Relaxed structures from a DFT study of an O vacancy in amorphous InGaZnO4 of low density (5.53 g/cm³)

They can include metastable forms and reference structures, such as a clean host or a free molecule. Learned potentials proposed many of the starting structures, and made any amorphous part.

A periodic cell (Ga24In24O95Zn24, charge +2), relaxed in r2SCAN:
167
Lattice="13.1141 0 0 0 13.1141 0 0 0 13.1141" pbc="T T T"
Zn 6.428 7.418 0.048
In 5.617 0.934 0.093
Ga 7.237 3.497 0.067
O 11.967 0.473 0.419
O 7.942 1.739 0.45
In 9.421 6.309 0.442
O 11.846 9.847 0.359
O 5.515 3.038 0.499
O 11.455 5.985 0.505
Zn 0.66 10.071 0.626
O 2.076 2.256 0.736
O 3.505 5.318 0.677
Zn 1.903 4.162 0.886
O 6.09 12.231 0.931
O 3.772 8.297 1.043
O 6.537 9.198 1.045
O 8.159 4.659 1.14
Ga 4.754 9.903 1.088
In 7.702 10.979 1.148
O 2.223 12.313 1.316
Ga 4.243 6.673 1.685
O 6.066 6.465 1.792
O 9.784 0.407 1.855
Ga 2.587 0.91 1.859
In 10.799 9.116 2.022
O 4.438 1.062 2.145
O 9.469 10.643 2.092
Ga 11.6 0.676 2.216
Zn 4.671 3.092 2.248
O 9.323 7.564 2.179
Ga 8.399 1.519 2.252
Zn 12.252 5.79 2.279
O 1.279 9.777 2.422
O 0.807 4.646 2.48
O 12.373 7.72 2.479
O 4.263 10.802 2.635
O 11.713 2.438 2.811
Ga 2.446 11.149 2.756
Ga 7.592 4.575 2.935
In 7.295 7.792 2.967
In 5.472 12.569 3.09
O 8.82 3.056 3.248
Zn 0.446 2.772 3.307
O 3.284 6.663 3.287
O 7.023 11.182 3.301
O 7.112 0.876 3.395
O 1.715 1.377 3.373
O 6.127 3.624 3.549
O 3.369 3.829 3.513
O 12.437 12.801 3.465
Ga 2.186 5.217 3.583
Ga 0.171 8.885 3.579
O 11.15 5.124 3.841
Zn 9.859 6.616 3.843
Ga 10.537 3.378 3.858
O 5.531 8.369 3.944
O 11.727 9.895 3.903
Zn 8.855 10.871 3.922
O 8.002 5.991 3.957
O 8.119 9.089 4.529
O 2.072 11.645 4.465
Ga 6.63 2.128 4.609
Ga 11.635 11.589 4.575
Ga 4.391 7.208 4.668
In 6.172 10.087 4.881
In 0.98 0.247 4.975
O 9.906 11.967 5.055
O 0.482 8.177 5.23
O 4.933 1.829 5.35
In 4.395 3.844 5.341
O 1.73 5.497 5.335
O 5.056 11.845 5.334
O 0.23 2.214 5.35
O 5.074 5.781 5.629
O 10.375 7.253 5.597
O 10.433 3.222 5.716
O 3.4 8.153 5.871
Zn 3.179 11.618 5.988
O 12.636 12.148 6.049
Ga 1.804 7.247 6.073
O 7.28 2.768 6.167
Zn 1.212 3.742 6.168
Zn 8.834 8.37 6.159
In 10.997 5.33 6.349
Zn 11.983 8.168 6.352
Zn 3.674 1.31 6.766
O 2.953 3.231 6.82
O 2.183 0.14 6.863
In 11.952 2.129 6.894
O 6.135 9.762 6.989
In 9.317 12.192 7.021
O 7.454 12.978 7.033
O 12.633 4.163 7.072
In 8.925 2.925 7.312
O 9.037 9.994 7.346
Zn 4.41 8.902 7.371
Zn 6.468 1.567 7.506
In 5.921 6.083 7.491
O 7.71 7.321 7.457
In 5.727 11.858 7.537
O 12.008 9.56 7.607
O 3.655 10.681 7.649
Ga 12.591 11.277 7.649
O 9.449 4.856 7.737
O 11.899 6.702 7.749
O 10.121 1.291 7.753
O 1.6 7.04 7.84
O 5.281 4.135 8.106
O 4.935 0.622 8.178
Zn 0.318 5.598 8.159
O 10.904 11.855 8.414
O 12.731 1.158 8.558
O 4.684 7.407 8.625
Ga 8.658 6.207 8.652
In 7.496 9.517 8.683
Zn 10.508 9.839 8.773
In 3.34 3.783 8.876
O 0.835 11.435 8.87
O 7.43 2.575 8.979
In 1.508 0.428 9.092
Ga 2.615 10.804 9.144
Zn 2.776 7.438 9.235
O 1.469 4.561 9.277
O 7.009 5.693 9.412
O 6.622 11.287 9.387
Zn 11.669 7.393 9.53
In 11.047 0.475 9.594
O 2.942 1.923 9.735
Ga 6.292 4.028 9.81
O 9.728 7.079 9.792
O 2.433 9.236 10.095
O 3.06 12.267 10.104
Zn 4.529 0.496 10.158
O 9.275 9.834 10.241
Zn 5.812 7.126 10.286
O 7.082 8.495 10.394
Ga 7.816 1.806 10.641
O 12 9.068 10.604
O 4.585 4.282 10.665
O 9.523 1.198 10.916
Ga 1.108 5.382 10.88
O 12.673 6.288 10.866
Zn 0.637 9.77 10.875
O 2.593 6.56 11.007
Zn 7.403 11.856 10.975
O 6.502 0.58 11.133
O 0.703 0.874 11.132
Ga 8.756 8.023 11.087
O 11.341 12.303 11.334
O 7.345 3.471 11.351
In 2.286 2.072 11.783
In 10.583 10.313 11.817
Ga 3.822 5.383 11.944
O 1.923 4.186 12.017
O 4.909 6.997 11.963
O 3.847 0.637 12.133
In 3.103 8.438 12.142
O 7.923 6.704 12.218
O 0.964 11.299 12.18
Ga 12.971 12.778 12.198
Zn 2.933 11.959 12.302
O 8.706 11.638 12.423
In 12.208 7.638 12.474
O 10.04 8.249 12.474
O 1.029 8.514 12.55
O 3.973 10.346 12.572
In 9.877 0.3 12.812

A periodic cell (Ga24In24O95Zn24, charge +2), relaxed in HSE06:
167
Lattice="13.1141 0 0 0 13.1141 0 0 0 13.1141" pbc="T T T"
Zn 6.433 7.461 0.031
In 5.575 0.928 0.07
Ga 7.313 3.466 0.074
O 11.927 0.493 0.404
O 8.106 1.763 0.441
O 11.822 9.878 0.364
O 11.445 6.003 0.476
In 9.421 6.322 0.451
O 5.615 2.971 0.551
Zn 0.634 10.083 0.632
O 2.101 2.251 0.728
O 3.536 5.304 0.652
Zn 1.922 4.155 0.872
O 6.148 12.303 0.946
O 3.743 8.282 1.028
O 6.503 9.247 0.99
O 8.173 4.67 1.149
Ga 4.721 9.882 1.079
In 7.693 10.98 1.137
O 2.205 12.322 1.321
Ga 4.254 6.669 1.661
O 6.075 6.52 1.774
O 9.784 0.346 1.892
Ga 2.571 0.911 1.87
In 10.794 9.106 2.005
O 9.43 10.586 2.08
Ga 11.589 0.663 2.214
O 4.417 1.04 2.158
Zn 12.263 5.788 2.24
O 9.32 7.557 2.189
Ga 8.43 1.493 2.267
Zn 4.713 3.047 2.282
O 1.274 9.786 2.425
O 0.832 4.646 2.467
O 12.37 7.725 2.456
O 4.256 10.821 2.603
O 11.701 2.417 2.825
Ga 2.439 11.158 2.753
Ga 7.632 4.545 2.944
In 7.308 7.759 3.002
In 5.488 12.564 3.064
Zn 0.428 2.775 3.296
O 8.84 3.037 3.255
O 3.317 6.638 3.272
O 7.013 11.175 3.308
O 7.103 0.89 3.384
O 1.695 1.384 3.376
O 3.391 3.824 3.518
O 12.435 12.797 3.458
O 6.156 3.627 3.567
Ga 2.207 5.207 3.57
Ga 0.16 8.88 3.564
O 11.155 5.121 3.766
Ga 10.549 3.391 3.865
Zn 9.878 6.597 3.852
O 11.723 9.893 3.876
Zn 8.854 10.842 3.905
O 8.017 5.971 3.958
O 5.55 8.362 3.958
O 8.108 9.075 4.545
O 2.087 11.674 4.453
Ga 6.638 2.128 4.616
Ga 11.64 11.581 4.558
Ga 4.403 7.194 4.659
In 6.175 10.084 4.886
In 0.974 0.251 4.976
O 9.91 11.925 5.054
O 0.477 8.168 5.212
In 4.385 3.847 5.348
O 1.743 5.496 5.315
O 4.951 1.857 5.37
O 0.218 2.208 5.368
O 5.066 11.828 5.351
O 5.066 5.773 5.64
O 10.378 7.222 5.62
O 10.445 3.286 5.729
O 3.406 8.142 5.847
Ga 1.809 7.248 6.047
Zn 3.181 11.635 5.986
O 12.65 12.12 6.026
O 7.331 2.696 6.176
Zn 1.218 3.74 6.156
Zn 8.813 8.334 6.173
In 10.987 5.337 6.417
Zn 11.995 8.164 6.364
Zn 3.683 1.321 6.78
O 2.959 3.243 6.829
O 2.186 0.154 6.852
In 11.96 2.162 6.916
O 6.14 9.757 6.997
In 9.315 12.131 7.001
O 12.648 4.176 7.077
O 7.473 12.917 7.078
In 8.938 2.942 7.332
O 7.688 7.261 7.438
Zn 4.405 8.902 7.353
O 9.03 9.96 7.37
Zn 6.513 1.517 7.522
In 5.897 6.078 7.503
In 5.718 11.837 7.543
O 11.991 9.569 7.603
O 3.645 10.673 7.649
Ga 12.581 11.277 7.633
O 10.148 1.34 7.758
O 9.463 4.847 7.807
O 11.916 6.705 7.763
O 1.612 7.054 7.813
O 5.269 4.15 8.131
O 4.948 0.605 8.174
Zn 0.346 5.611 8.15
O 10.892 11.873 8.386
O 12.725 1.16 8.565
O 4.666 7.409 8.616
Ga 8.629 6.205 8.674
In 7.492 9.55 8.7
Zn 10.512 9.848 8.799
O 0.826 11.443 8.845
In 3.341 3.773 8.885
O 7.42 2.579 8.987
In 1.489 0.426 9.093
Ga 2.595 10.803 9.13
Zn 2.758 7.444 9.239
O 1.502 4.596 9.28
O 6.99 5.693 9.431
O 6.592 11.284 9.408
Zn 11.66 7.371 9.547
In 11.031 0.48 9.577
O 2.921 1.923 9.729
Ga 6.287 4.03 9.824
O 9.713 7.109 9.773
Zn 4.499 0.488 10.14
O 2.407 9.243 10.093
O 3.03 12.266 10.088
Zn 5.804 7.153 10.271
O 9.269 9.859 10.268
O 7.102 8.489 10.37
Ga 7.82 1.816 10.643
O 11.979 9.078 10.598
O 4.581 4.274 10.68
O 9.519 1.193 10.897
Ga 1.107 5.377 10.889
O 12.68 6.289 10.872
Zn 0.614 9.785 10.882
O 2.583 6.565 11.023
Zn 7.394 11.876 10.986
O 0.697 0.877 11.134
Ga 8.771 8.042 11.089
O 6.508 0.597 11.152
O 11.329 12.313 11.31
O 7.352 3.473 11.358
In 2.262 2.071 11.777
In 10.576 10.339 11.829
Ga 3.842 5.413 11.93
O 4.903 7.026 11.949
O 1.889 4.168 12.015
O 3.827 0.635 12.111
In 3.068 8.446 12.14
O 7.942 6.74 12.23
O 0.928 11.319 12.184
Ga 12.934 12.795 12.185
Zn 2.895 11.959 12.301
O 8.709 11.662 12.436
In 12.194 7.647 12.457
O 10.054 8.263 12.475
O 1.001 8.527 12.548
O 3.93 10.342 12.577
In 9.844 0.341 12.824

A periodic cell (Ga24In24O95Zn24, charge +2), relaxed in r2SCAN:
167
Lattice="13.1141 0 0 0 13.1141 0 0 0 13.1141" pbc="T T T"
Zn 6.423 7.414 0.003
O 11.896 0.42 0.446
In 9.427 6.415 0.375
O 11.863 9.822 0.401
O 11.465 6.062 0.488
O 3.581 5.243 0.641
Zn 0.667 10.126 0.634
O 2.031 2.267 0.682
Zn 1.9 4.177 0.885
O 6.08 12.132 0.929
O 6.963 2.088 1.006
O 6.574 9.185 1.025
O 8.29 4.708 1.066
O 3.813 8.243 1.057
Ga 4.79 9.871 1.081
In 7.774 10.969 1.11
O 2.222 12.233 1.276
O 9.534 0.615 1.709
Ga 2.483 0.864 1.742
O 6.13 6.436 1.709
Ga 4.298 6.599 1.68
O 4.372 1.001 1.989
O 9.323 7.617 2.139
In 10.81 9.148 2.085
Ga 11.366 0.691 2.205
O 9.505 10.707 2.161
Zn 12.276 5.79 2.258
Ga 8.121 1.569 2.39
O 1.261 9.756 2.433
O 0.829 4.612 2.481
O 12.357 7.711 2.542
O 4.255 10.743 2.641
Zn 4.639 2.722 2.67
O 11.609 2.435 2.801
Ga 7.473 4.605 2.825
Ga 2.444 11.108 2.752
In 7.295 7.795 2.917
In 5.438 12.515 3.011
O 1.571 1.274 3.239
O 8.696 3.115 3.233
Zn 0.36 2.735 3.259
O 3.382 6.458 3.292
O 6.986 11.125 3.26
O 5.922 3.853 3.405
O 12.211 12.835 3.478
O 6.982 0.792 3.573
Ga 0.161 8.884 3.618
Ga 2.212 5.08 3.653
Ga 10.421 3.407 3.8
O 3.233 3.587 3.779
O 11.141 5.105 3.779
Zn 9.855 6.571 3.758
O 7.994 5.993 3.869
O 5.487 8.287 3.884
O 11.71 9.882 3.952
Zn 8.783 10.856 3.962
O 2.064 11.655 4.439
O 8.049 9.059 4.513
Ga 11.521 11.578 4.605
Ga 4.411 7.108 4.683
In 6.071 10.034 4.791
In 0.897 0.21 4.906
O 9.811 11.913 5.142
Ga 6.708 1.226 5.307
O 4.883 1.638 5.31
O 0.24 2.189 5.313
In 4.743 3.738 5.279
O 1.612 5.515 5.322
O 0.496 8.249 5.288
O 4.999 11.829 5.269
O 10.396 7.202 5.531
O 10.343 3.249 5.678
O 5.09 5.735 5.715
O 3.404 8.1 5.841
Zn 3.129 11.649 5.99
O 12.653 12.057 6.007
Zn 1.281 3.696 6.122
Ga 1.784 7.228 6.069
Zn 8.852 8.266 6.053
O 7.074 2.787 6.257
In 10.979 5.295 6.317
Zn 11.955 8.15 6.349
O 7.369 13.054 6.446
Zn 3.583 1.33 6.728
In 11.896 2.128 6.806
O 3.057 3.277 6.805
O 2.127 0.142 6.856
O 6.067 9.804 6.915
O 12.639 4.127 6.996
In 9.12 12.096 7.103
In 8.84 2.912 7.307
Zn 4.354 8.926 7.331
O 9.143 9.827 7.258
O 7.663 7.3 7.418
In 5.77 11.977 7.375
O 10.062 1.262 7.617
In 5.888 6.068 7.56
O 3.661 10.725 7.643
Ga 12.587 11.206 7.611
O 9.409 4.856 7.733
O 11.875 6.658 7.731
O 12.082 9.463 7.696
O 1.619 6.976 7.839
Zn 6.079 2.184 7.89
Zn 0.294 5.553 8.108
O 4.964 0.664 8.161
O 5.327 4.049 8.216
O 10.877 11.784 8.299
In 7.494 9.427 8.44
O 12.686 1.167 8.495
Ga 8.65 6.226 8.638
O 4.662 7.449 8.618
O 7.39 11.556 8.731
Zn 10.504 9.809 8.777
In 3.268 3.815 8.857
O 0.817 11.454 8.852
In 1.461 0.45 9.074
O 7.527 2.734 9.139
Ga 2.6 10.842 9.124
Zn 2.739 7.482 9.241
O 1.385 4.535 9.299
In 11.002 0.399 9.441
O 6.986 5.76 9.467
Zn 11.687 7.449 9.479
O 2.935 1.933 9.707
O 9.677 7.299 9.655
Ga 6.248 4.134 10.008
O 2.427 9.277 10.082
O 3.06 12.29 10.105
Zn 4.533 0.514 10.166
Zn 5.812 7.281 10.278
O 7.056 8.692 10.285
O 9.284 10.024 10.284
O 9.13 0.412 10.359
Zn 8.141 11.789 10.527
O 4.441 4.41 10.607
O 11.99 9.117 10.61
Ga 7.826 1.747 10.726
O 12.613 6.342 10.843
Ga 1.032 5.414 10.871
Zn 0.631 9.819 10.854
O 2.504 6.618 11.013
Ga 8.73 8.178 11.032
O 6.408 0.547 11.075
O 0.691 0.918 11.113
O 11.388 12.367 11.271
O 6.798 3.342 11.566
In 2.248 2.14 11.733
Ga 3.748 5.476 11.917
O 4.874 7.067 11.916
In 10.644 10.377 11.879
O 1.839 4.239 12.029
O 7.919 6.807 12.104
O 3.79 0.682 12.155
O 9.053 2.23 12.177
In 3.081 8.47 12.164
O 0.936 11.341 12.164
Ga 12.96 12.836 12.192
Zn 2.911 11.958 12.276
O 10.023 8.313 12.417
In 12.208 7.695 12.464
O 1.027 8.575 12.547
O 8.849 11.627 12.48
O 3.959 10.348 12.597
In 9.907 0.375 12.651
In 5.641 0.759 13.072
Ga 7.859 3.351 13.056

A periodic cell (Ga24In24O95Zn24, charge +2), relaxed in HSE06:
167
Lattice="13.1141 0 0 0 13.1141 0 0 0 13.1141" pbc="T T T"
O 11.874 0.419 0.435
In 9.42 6.418 0.384
O 11.847 9.826 0.395
O 11.45 6.073 0.464
O 3.586 5.247 0.619
Zn 0.648 10.12 0.638
O 2.066 2.265 0.689
Zn 1.906 4.173 0.868
O 6.13 12.187 0.942
O 6.955 2.097 1.015
O 3.784 8.232 1.05
O 6.548 9.212 1
O 8.293 4.706 1.076
Ga 4.761 9.848 1.085
In 7.762 10.962 1.089
O 2.214 12.25 1.286
O 9.527 0.614 1.704
O 6.123 6.473 1.695
Ga 4.296 6.598 1.665
Ga 2.489 0.87 1.765
O 4.373 0.993 2.016
O 9.315 7.614 2.141
In 10.801 9.14 2.065
O 9.476 10.671 2.135
Ga 11.355 0.695 2.196
Zn 12.278 5.791 2.228
Ga 8.117 1.557 2.39
O 1.262 9.765 2.435
O 0.847 4.615 2.472
O 12.353 7.719 2.512
O 4.248 10.761 2.619
Zn 4.665 2.723 2.666
O 11.603 2.427 2.811
Ga 7.503 4.576 2.846
Ga 2.438 11.121 2.753
In 7.294 7.772 2.93
In 5.456 12.509 2.995
O 8.71 3.095 3.236
O 1.561 1.28 3.251
Zn 0.348 2.735 3.257
O 3.405 6.439 3.284
O 6.974 11.109 3.262
O 5.938 3.854 3.418
O 12.194 12.842 3.471
O 6.984 0.787 3.584
Ga 2.223 5.076 3.643
Ga 0.15 8.882 3.597
O 11.134 5.107 3.71
Ga 10.43 3.417 3.809
O 3.249 3.589 3.775
Zn 9.861 6.561 3.763
O 7.996 5.984 3.866
O 5.496 8.281 3.892
O 11.707 9.888 3.914
Zn 8.78 10.825 3.935
O 2.068 11.68 4.432
O 8.037 9.04 4.516
Ga 11.525 11.575 4.588
Ga 4.423 7.092 4.676
In 6.067 10.029 4.787
In 0.893 0.218 4.913
O 9.811 11.858 5.139
Ga 6.741 1.215 5.322
O 0.238 2.19 5.336
In 4.732 3.739 5.273
O 1.638 5.516 5.312
O 0.485 8.23 5.259
O 5.005 11.817 5.279
O 4.927 1.664 5.37
O 10.398 7.177 5.548
O 10.365 3.308 5.688
O 5.092 5.724 5.721
O 3.411 8.087 5.82
Ga 1.788 7.235 6.045
Zn 3.128 11.661 5.99
O 12.659 12.048 5.985
Zn 1.298 3.699 6.118
Zn 8.832 8.228 6.051
O 7.14 2.753 6.279
In 10.976 5.305 6.371
Zn 11.969 8.148 6.36
O 7.389 13.015 6.439
Zn 3.593 1.336 6.755
In 11.926 2.171 6.845
O 3.066 3.281 6.82
O 2.135 0.151 6.851
O 6.059 9.8 6.906
O 12.66 4.154 7.002
In 9.092 11.99 7.075
In 8.865 2.942 7.338
Zn 4.34 8.927 7.313
O 9.125 9.781 7.275
O 7.634 7.275 7.421
In 5.774 11.974 7.364
In 5.862 6.056 7.572
O 3.648 10.716 7.644
Ga 12.575 11.226 7.598
O 10.126 1.371 7.666
O 11.884 6.668 7.745
O 12.061 9.492 7.676
O 9.418 4.871 7.778
O 1.619 7.022 7.816
Zn 6.1 2.185 7.885
Zn 0.326 5.582 8.098
O 4.989 0.653 8.166
O 5.328 4.045 8.225
O 10.846 11.805 8.265
In 7.464 9.407 8.429
O 12.697 1.151 8.509
O 4.652 7.449 8.609
Ga 8.621 6.231 8.657
O 7.382 11.525 8.716
Zn 10.506 9.81 8.784
O 0.81 11.461 8.834
In 3.279 3.795 8.871
In 1.456 0.444 9.09
Ga 2.586 10.842 9.117
O 7.524 2.746 9.157
Zn 2.724 7.484 9.247
O 1.429 4.578 9.288
In 10.985 0.405 9.422
O 6.967 5.761 9.473
Zn 11.667 7.408 9.509
O 2.926 1.929 9.716
O 9.662 7.301 9.656
Ga 6.254 4.131 10.016
O 2.413 9.284 10.084
O 3.044 12.289 10.097
Zn 4.528 0.503 10.168
Zn 5.803 7.297 10.267
O 7.068 8.689 10.275
O 9.293 10.028 10.294
O 9.123 0.417 10.354
Zn 8.17 11.78 10.503
O 4.448 4.416 10.608
O 11.98 9.11 10.607
Ga 7.825 1.753 10.733
Ga 1.04 5.4 10.877
O 12.624 6.328 10.857
Zn 0.619 9.819 10.864
O 2.501 6.617 11.027
Ga 8.736 8.184 11.036
O 6.395 0.58 11.085
O 0.701 0.914 11.129
O 11.378 12.373 11.255
O 6.814 3.363 11.577
In 2.25 2.123 11.747
Ga 3.768 5.495 11.906
O 4.867 7.092 11.907
In 10.644 10.379 11.879
O 1.821 4.21 12.019
O 7.929 6.827 12.119
O 3.796 0.676 12.163
O 9.043 2.215 12.189
In 3.057 8.472 12.167
O 0.916 11.346 12.173
Ga 12.942 12.839 12.184
Zn 2.896 11.958 12.292
O 10.027 8.317 12.415
In 12.198 7.696 12.455
O 1.009 8.572 12.546
O 8.86 11.626 12.481
In 9.898 0.369 12.65
O 3.935 10.339 12.606
In 5.644 0.772 13.067
Ga 7.862 3.351 13.067
Zn 6.42 7.441 13.106

A periodic cell (Ga24In24O95Zn24), relaxed in r2SCAN:
167
Lattice="13.1141 0 0 0 13.1141 0 0 0 13.1141" pbc="T T T"
In 5.651 0.909 0.016
Ga 7.239 3.41 0.078
O 5.467 3.018 0.367
O 12.003 0.546 0.507
O 3.548 5.429 0.517
O 11.45 5.705 0.546
In 9.434 6.223 0.517
O 11.708 10.326 0.478
O 7.833 1.682 0.641
Zn 0.522 10.18 0.569
O 2.353 2.384 0.761
Zn 1.926 4.265 0.821
O 6.521 9.329 0.914
O 6 12.195 0.918
O 3.771 8.341 0.952
Ga 4.748 10.001 0.988
O 8.131 4.646 1.119
In 7.704 11.08 1.1
O 2.188 12.341 1.247
O 6.115 6.606 1.642
Ga 4.287 6.734 1.619
Ga 2.592 0.924 1.829
O 9.778 0.464 1.947
In 10.742 9.183 1.928
O 4.429 1.022 2.143
Zn 4.64 3.051 2.117
O 9.35 7.557 2.188
O 12.413 7.752 2.164
O 9.34 10.615 2.192
Ga 11.598 0.685 2.299
Zn 12.278 5.757 2.32
O 1.234 9.805 2.325
Ga 8.341 1.502 2.431
O 0.875 4.663 2.476
O 4.205 10.782 2.582
Ga 2.404 11.166 2.687
O 11.747 2.458 2.879
Ga 7.584 4.502 2.952
In 7.323 7.785 2.972
In 5.417 12.538 3.059
O 3.406 6.518 3.24
O 1.538 1.254 3.255
Zn 0.489 2.807 3.322
O 8.857 3.085 3.266
O 6.027 3.7 3.337
O 6.938 11.124 3.309
Ga 0.129 8.866 3.439
O 3.326 3.625 3.547
O 7.127 0.75 3.569
Ga 2.287 5.106 3.621
O 12.285 12.766 3.598
O 11.163 5.187 3.829
O 11.684 9.827 3.845
Ga 10.561 3.434 3.864
O 7.988 5.967 3.916
Zn 9.817 6.634 3.918
O 5.53 8.281 3.915
Zn 8.754 10.886 4.019
O 2.055 11.642 4.406
O 8.087 9.053 4.592
Ga 4.474 7.046 4.668
Ga 11.537 11.48 4.679
In 6.099 10.023 4.878
In 0.898 0.186 4.958
In 4.795 3.585 5.08
O 0.45 8.099 5.067
Ga 6.764 1.061 5.327
O 1.725 5.493 5.317
O 4.98 11.793 5.321
O 9.84 11.768 5.301
O 4.947 1.521 5.376
O 0.308 2.196 5.389
O 5.095 5.61 5.642
O 10.465 3.32 5.718
O 10.342 7.253 5.657
O 3.442 8.075 5.772
Ga 1.807 7.26 5.977
Zn 3.108 11.59 5.97
O 12.694 11.977 6.052
O 7.174 2.672 6.175
Zn 1.367 3.702 6.175
Zn 11.995 8.163 6.285
Zn 8.781 8.428 6.282
In 11.021 5.333 6.42
O 7.334 12.881 6.538
Zn 3.597 1.266 6.771
O 3.145 3.229 6.769
O 2.12 0.094 6.877
In 12.009 2.16 6.934
O 6.092 9.727 6.964
O 12.747 4.171 7.06
In 8.904 2.907 7.247
O 7.755 7.048 7.289
Zn 4.387 8.842 7.32
In 9.186 12.243 7.308
In 5.936 5.99 7.5
In 5.69 11.86 7.499
O 10.164 1.293 7.554
O 11.909 9.506 7.562
O 8.875 9.951 7.636
O 3.583 10.609 7.604
O 11.955 6.707 7.744
Ga 12.543 11.203 7.691
Zn 6.106 2.142 7.797
O 1.569 7.219 7.76
O 9.55 4.772 7.857
Zn 0.416 5.658 8.07
O 4.971 0.663 8.194
O 5.421 4.015 8.229
O 10.941 11.808 8.468
Ga 8.69 6.168 8.644
O 4.63 7.307 8.552
O 12.649 1.163 8.652
In 3.412 3.762 8.851
In 7.257 9.391 8.903
Zn 10.432 9.857 8.879
O 0.787 11.369 8.928
O 7.564 2.705 8.994
Ga 2.589 10.787 9.117
In 1.426 0.423 9.164
O 1.656 4.769 9.217
Zn 2.757 7.419 9.21
O 6.419 11.254 9.372
O 8.687 13.1 9.407
O 7.041 5.769 9.488
Zn 11.771 7.507 9.485
In 10.809 0.504 9.617
O 2.908 1.957 9.724
O 9.801 7.113 9.724
Ga 6.426 4.093 10.005
O 3.042 12.277 10.032
Zn 6.038 7.515 10.11
O 2.348 9.226 10.083
Zn 4.579 0.437 10.166
O 11.806 9.316 10.397
Ga 8.016 1.636 10.468
O 9.048 9.742 10.559
O 4.624 4.337 10.688
Zn 7.625 12.014 10.688
O 12.755 6.403 10.831
Zn 0.484 9.891 10.759
Ga 1.154 5.406 10.865
O 6.52 0.645 11.118
O 2.626 6.609 11.062
O 0.795 0.884 11.223
O 9.746 1.65 11.193
Ga 9.115 7.99 11.184
O 7.446 3.396 11.389
O 11.324 12.422 11.361
In 2.345 2.142 11.794
O 5.065 7.212 11.752
Ga 4.059 5.618 11.854
In 10.576 10.482 11.865
O 1.564 4.116 12.041
O 3.849 0.627 12.086
In 2.989 8.542 12.103
O 0.904 11.34 12.116
O 8.037 6.917 12.205
Zn 2.849 12.02 12.248
Ga 12.931 12.853 12.235
O 0.877 8.598 12.501
O 3.895 10.409 12.505
O 8.755 11.791 12.451
O 10.375 8.126 12.603
In 12.348 7.355 12.685
In 9.891 0.467 12.896
Zn 6.462 7.605 13.077
